Relaxed structures: Pnma YF3(101) on P63mc MgTe(10-10)

2 cells of YF3(101) on 3 of MgTe(10-10), with [10-1] along [0001]; the film is strained by −0.1% and −3.5% in the plane and +1.8% along its normal. The learned potential PET-MAD placed the film on the substrate, for up to three pairs of terminations. DFT then relaxed up to 6 Å on each side of the interface, with the rest of the substrate held and the rest of the film rigid, and the same atoms of each slab alone.

The interface (144 F, 30 Mg, 30 Te and 48 Y atoms), relaxed in r2SCAN+rVV10:
252
Lattice="0 7.4361 0 -13.6631 0 0 0 0 56" pbc="T T F"
Te -9.111 4.424 7.555
Te -4.556 4.424 7.555
Te -0.002 4.424 7.555
Mg -13.662 6.939 8.414
Mg -9.107 6.939 8.414
Mg -4.553 6.939 8.414
Mg -11.387 3.749 8.978
Mg -6.833 3.749 8.978
Mg -2.278 3.749 8.978
Te -11.383 0.881 9.112
Te -6.829 0.881 9.112
Te -2.275 0.881 9.112
Te -11.386 4.636 11.682
Te -6.832 4.636 11.682
Te -2.277 4.636 11.682
Mg -11.387 7.42 11.773
Mg -6.833 7.42 11.773
Mg -2.279 7.42 11.773
Te -9.109 0.947 13.027
Te -4.554 0.947 13.027
Te 0 0.947 13.027
Mg -9.109 3.738 13.027
Mg -4.554 3.738 13.027
Mg 0 3.738 13.027
Mg -9.109 0.02 15.656
Mg -4.554 0.02 15.656
Mg 0 0.02 15.656
Te -9.109 4.665 15.656
Te -4.554 4.665 15.656
Te 0 4.665 15.656
Te -11.386 0.947 16.971
Te -6.832 0.947 16.971
Te -2.277 0.947 16.971
Mg -11.386 3.738 16.971
Mg -6.832 3.738 16.971
Mg -2.277 3.738 16.971
Mg -11.386 0.02 19.601
Mg -6.832 0.02 19.601
Mg -2.277 0.02 19.601
Te -11.386 4.665 19.601
Te -6.832 4.665 19.601
Te -2.277 4.665 19.601
Te -9.095 0.963 20.884
Te -0.014 0.963 20.884
Mg -4.554 3.703 20.885
Mg -9.102 3.751 20.92
Mg -0.006 3.751 20.92
Te -4.554 0.919 20.956
Mg -9.036 0.065 23.516
Mg -0.07 0.065 23.516
Te -9.033 4.722 23.531
Te -4.553 4.695 23.501
Te -0.072 4.722 23.531
Mg -4.553 0.071 23.638
Te -11.385 1.149 24.532
Mg -6.795 3.774 24.841
Mg -2.31 3.774 24.84
Mg -11.384 4.052 24.879
Te -6.855 1 24.994
Te -2.251 1 24.993
F -11.383 5.66 25.985
F -4.552 6.463 26.225
F -4.552 2.936 26.82
F -11.383 3.261 26.828
F -6.658 4.367 26.752
F -2.445 4.367 26.752
F -13.535 4.755 27.273
F -9.231 4.755 27.274
Y -4.551 0.894 27.425
Y -11.383 1.235 27.56
Y -4.552 4.912 27.691
F -13.594 1.747 27.824
F -9.172 1.747 27.825
Y -11.383 5.102 28.03
F -6.626 1.678 28.154
F -2.476 1.678 28.154
F -5.965 6.665 28.311
F -3.138 6.665 28.31
F -12.69 6.963 28.257
F -10.077 6.963 28.257
Y -7.96 3.549 28.474
Y -1.143 3.549 28.474
Y -7.964 0.107 28.97
Y -1.139 0.107 28.97
F -5.838 3.854 29.216
F -3.264 3.855 29.216
F -12.647 3.644 29.323
F -10.119 3.644 29.323
F -8.009 5.41 29.664
F -1.094 5.41 29.664
F -4.551 1.405 29.79
F -11.383 1.411 29.856
F -8.029 2.079 30.262
F -1.073 2.079 30.261
F -11.383 5.62 30.417
F -4.552 5.626 30.529
F -13.502 7.241 30.808
F -9.264 7.241 30.808
F -6.702 7.261 30.816
F -2.401 7.261 30.816
Y -4.551 3.512 31.103
Y -11.383 3.486 31.184
Y -11.383 0.047 31.649
Y -4.551 0.061 31.624
F -6.696 4.11 31.649
F -2.406 4.109 31.649
F -13.514 4.117 31.697
F -9.251 4.116 31.697
F -5.839 1.863 32.044
F -3.264 1.863 32.044
F -12.667 1.838 32.084
F -10.099 1.838 32.084
Y -7.96 5.904 32.13
Y -1.143 5.904 32.13
Y -7.967 2.468 32.588
Y -1.135 2.468 32.588
F -12.66 6.143 32.921
F -10.107 6.141 32.92
F -5.828 6.143 32.921
F -3.275 6.141 32.92
F -7.968 0.344 33.316
F -1.137 0.344 33.316
F -11.383 3.861 33.48
F -4.551 3.861 33.48
F -7.966 4.473 33.92
F -1.135 4.473 33.92
F -11.382 0.554 34.085
F -4.55 0.554 34.085
F -13.523 2.193 34.48
F -9.243 2.191 34.481
F -6.692 2.193 34.48
F -2.411 2.191 34.481
Y -11.383 5.866 34.812
Y -4.551 5.866 34.812
Y -11.383 2.421 35.273
Y -4.551 2.421 35.273
F -13.517 6.477 35.329
F -9.248 6.476 35.328
F -6.686 6.477 35.329
F -2.416 6.476 35.328
F -12.663 4.213 35.721
F -10.103 4.215 35.722
F -5.831 4.213 35.721
F -3.272 4.215 35.722
Y -7.967 0.834 35.777
Y -1.135 0.834 35.777
Y -7.967 4.825 36.238
Y -1.135 4.825 36.238
F -12.66 1.064 36.571
F -10.107 1.063 36.569
F -5.828 1.064 36.571
F -3.275 1.063 36.569
F -7.968 2.701 36.966
F -1.137 2.701 36.966
F -11.383 6.219 37.13
F -4.551 6.219 37.13
F -7.966 6.83 37.57
F -1.135 6.83 37.57
F -11.382 2.911 37.734
F -4.55 2.911 37.734
F -9.243 4.548 38.13
F -2.411 4.548 38.13
F -13.523 4.551 38.129
F -6.692 4.551 38.129
Y -11.383 0.787 38.462
Y -4.551 0.787 38.462
Y -11.383 4.778 38.922
Y -4.551 4.778 38.922
F -13.517 1.398 38.979
F -9.248 1.398 38.978
F -6.686 1.398 38.979
F -2.416 1.398 38.978
Y -7.967 3.191 39.427
Y -1.135 3.191 39.427
F -12.663 6.571 39.371
F -10.103 6.572 39.372
F -5.831 6.571 39.371
F -3.272 6.572 39.372
Y -7.967 7.183 39.887
Y -1.135 7.183 39.887
F -12.66 3.421 40.22
F -10.107 3.42 40.218
F -5.828 3.421 40.22
F -3.275 3.42 40.218
F -7.968 5.058 40.615
F -1.137 5.058 40.615
F -11.383 1.14 40.779
F -4.551 1.14 40.779
F -7.966 1.751 41.219
F -1.135 1.751 41.219
F -11.382 5.269 41.384
F -4.55 5.269 41.384
F -13.523 6.908 41.779
F -9.243 6.905 41.779
F -6.692 6.908 41.779
F -2.411 6.905 41.779
Y -11.383 3.144 42.111
Y -4.551 3.144 42.111
F -13.517 3.756 42.628
F -9.248 3.755 42.627
F -6.686 3.756 42.628
F -2.416 3.755 42.627
Y -11.383 7.135 42.571
Y -4.551 7.135 42.571
F -12.656 1.499 43.047
F -10.109 1.499 43.046
F -5.824 1.499 43.047
F -3.277 1.499 43.046
Y -7.968 5.554 43.045
Y -1.136 5.554 43.045
Y -7.968 2.079 43.607
Y -1.136 2.079 43.607
F -12.65 5.765 43.852
F -10.117 5.762 43.85
F -5.818 5.765 43.852
F -3.285 5.762 43.85
F -7.968 7.412 44.19
F -1.137 7.412 44.19
F -11.381 3.496 44.539
F -4.549 3.496 44.539
F -7.966 4.164 44.865
F -1.134 4.164 44.865
F -11.38 0.19 45.083
F -4.549 0.19 45.083
F -13.54 1.851 45.515
F -9.224 1.852 45.517
F -6.708 1.851 45.515
F -2.392 1.852 45.517
Y -11.383 5.476 45.694
Y -4.551 5.476 45.694
F -13.435 6.224 46.298
F -9.328 6.223 46.297
F -6.604 6.224 46.298
F -2.497 6.223 46.297
Y -11.383 2 46.369
Y -4.551 2 46.369
F -12.615 3.94 46.91
F -10.15 3.941 46.911
F -5.784 3.94 46.91
F -3.318 3.941 46.911
Y -7.967 0.587 47.06
Y -1.135 0.587 47.06
Y -7.967 4.534 47.079
Y -1.136 4.534 47.079
F -12.712 0.934 47.728
F -10.051 0.933 47.728
F -5.88 0.934 47.728
F -3.22 0.933 47.728
F -7.966 2.615 48.016
F -1.134 2.615 48.016
F -7.967 6.197 48.463
F -1.135 6.197 48.463

The strained slab of Pnma YF3(101) alone (144 F and 48 Y atoms), relaxed in r2SCAN+rVV10:
192
Lattice="0 7.4361 0 -13.6631 0 0 0 0 35.84" pbc="T T F"
F -11.382 6.84 6.845
F -4.55 6.836 6.842
F -11.382 3.006 7.289
F -4.55 3 7.288
F -13.46 4.683 7.565
F -9.304 4.683 7.565
F -6.627 4.677 7.56
F -2.473 4.677 7.561
Y -11.382 1.079 8.197
Y -4.55 1.074 8.196
Y -11.382 5.027 8.237
Y -4.55 5.022 8.233
F -13.564 1.68 8.376
F -9.199 1.679 8.376
F -6.731 1.678 8.378
F -2.369 1.678 8.378
Y -7.966 3.612 8.907
Y -1.135 3.612 8.907
F -12.747 6.831 8.989
F -10.017 6.831 8.989
F -5.917 6.827 8.986
F -3.184 6.826 8.986
Y -7.966 0.139 9.594
Y -1.135 0.139 9.594
F -12.64 3.755 9.768
F -10.123 3.755 9.768
F -5.809 3.756 9.767
F -3.291 3.756 9.767
F -7.967 5.421 10.188
F -1.134 5.421 10.188
F -11.382 1.439 10.404
F -4.551 1.438 10.403
F -7.965 2.118 10.74
F -1.134 2.118 10.74
F -11.382 5.641 11.083
F -4.55 5.641 11.085
F -13.533 7.28 11.431
F -9.231 7.28 11.431
F -6.701 7.28 11.431
F -2.4 7.28 11.43
Y -11.382 3.537 11.67
Y -4.55 3.537 11.67
Y -11.382 0.061 12.233
Y -4.55 0.061 12.233
F -13.525 4.116 12.229
F -9.239 4.116 12.228
F -6.693 4.116 12.229
F -2.407 4.116 12.228
F -12.667 1.872 12.625
F -10.097 1.872 12.625
F -5.836 1.872 12.624
F -3.265 1.872 12.624
Y -7.966 5.896 12.707
Y -1.135 5.896 12.707
Y -7.966 2.467 13.163
Y -1.135 2.467 13.163
F -12.659 6.142 13.496
F -10.106 6.141 13.494
F -5.827 6.142 13.496
F -3.275 6.141 13.494
F -7.968 0.343 13.891
F -1.136 0.343 13.891
F -11.382 3.861 14.055
F -4.551 3.861 14.055
F -7.966 4.472 14.495
F -1.134 4.472 14.495
F -11.381 0.553 14.659
F -4.549 0.553 14.659
F -13.523 2.193 15.054
F -9.242 2.19 15.055
F -6.691 2.193 15.054
F -2.41 2.19 15.055
Y -11.382 5.865 15.387
Y -4.55 5.865 15.387
Y -11.382 2.42 15.847
Y -4.551 2.42 15.847
F -13.516 6.477 15.904
F -9.247 6.476 15.903
F -6.685 6.477 15.904
F -2.415 6.476 15.903
F -12.662 4.213 16.296
F -10.102 4.214 16.297
F -5.831 4.213 16.296
F -3.271 4.214 16.297
Y -7.966 0.833 16.352
Y -1.135 0.833 16.352
Y -7.966 4.825 16.812
Y -1.135 4.825 16.812
F -12.659 1.063 17.145
F -10.106 1.062 17.143
F -5.827 1.063 17.145
F -3.275 1.062 17.143
F -7.968 2.7 17.54
F -1.136 2.7 17.54
F -11.382 6.218 17.704
F -4.551 6.218 17.704
F -7.966 6.829 18.144
F -1.134 6.829 18.144
F -11.381 2.911 18.309
F -4.549 2.911 18.309
F -9.242 4.547 18.704
F -2.41 4.547 18.704
F -13.523 4.55 18.704
F -6.691 4.55 18.704
Y -11.382 0.786 19.036
Y -4.55 0.786 19.036
Y -11.382 4.778 19.496
Y -4.551 4.778 19.496
F -13.516 1.398 19.553
F -9.247 1.397 19.552
F -6.685 1.398 19.553
F -2.415 1.397 19.552
F -12.662 6.57 19.945
F -10.102 6.571 19.946
F -5.831 6.57 19.945
F -3.271 6.571 19.946
Y -7.966 3.191 20.001
Y -1.135 3.191 20.001
Y -7.966 7.182 20.462
Y -1.135 7.182 20.462
F -12.659 3.421 20.794
F -10.106 3.419 20.793
F -5.827 3.421 20.794
F -3.275 3.419 20.793
F -7.968 5.058 21.19
F -1.136 5.058 21.19
F -11.382 1.139 21.354
F -4.551 1.139 21.354
F -7.966 1.75 21.794
F -1.134 1.75 21.794
F -11.381 5.268 21.958
F -4.549 5.268 21.958
F -13.523 6.907 22.353
F -9.242 6.905 22.354
F -6.691 6.907 22.353
F -2.41 6.905 22.354
Y -11.382 3.144 22.686
Y -4.55 3.144 22.686
Y -11.382 7.135 23.146
Y -4.551 7.135 23.146
F -13.516 3.755 23.203
F -9.247 3.754 23.201
F -6.685 3.755 23.203
F -2.415 3.754 23.201
F -12.655 1.499 23.621
F -10.108 1.499 23.62
F -5.824 1.499 23.621
F -3.276 1.499 23.62
Y -7.967 5.554 23.619
Y -1.135 5.554 23.619
Y -7.967 2.078 24.181
Y -1.135 2.078 24.181
F -12.649 5.764 24.426
F -10.116 5.762 24.425
F -5.817 5.764 24.426
F -3.284 5.762 24.425
F -7.967 7.411 24.765
F -1.136 7.411 24.765
F -11.38 3.495 25.114
F -4.549 3.495 25.114
F -7.965 4.163 25.44
F -1.133 4.163 25.44
F -11.38 0.189 25.657
F -4.548 0.189 25.657
F -13.539 1.85 26.089
F -9.223 1.852 26.091
F -6.707 1.85 26.089
F -2.391 1.852 26.091
Y -11.382 5.476 26.268
Y -4.551 5.476 26.268
Y -11.382 1.999 26.943
Y -4.551 1.999 26.943
F -13.435 6.224 26.872
F -9.328 6.223 26.871
F -6.603 6.224 26.872
F -2.496 6.223 26.871
F -12.614 3.939 27.484
F -10.149 3.94 27.485
F -5.783 3.939 27.484
F -3.318 3.94 27.485
Y -7.966 0.586 27.634
Y -1.135 0.586 27.634
Y -7.966 4.533 27.653
Y -1.135 4.533 27.653
F -12.711 0.933 28.303
F -10.05 0.933 28.303
F -5.879 0.933 28.303
F -3.219 0.933 28.303
F -7.965 2.615 28.591
F -1.133 2.615 28.591
F -7.966 6.196 29.037
F -1.135 6.196 29.037
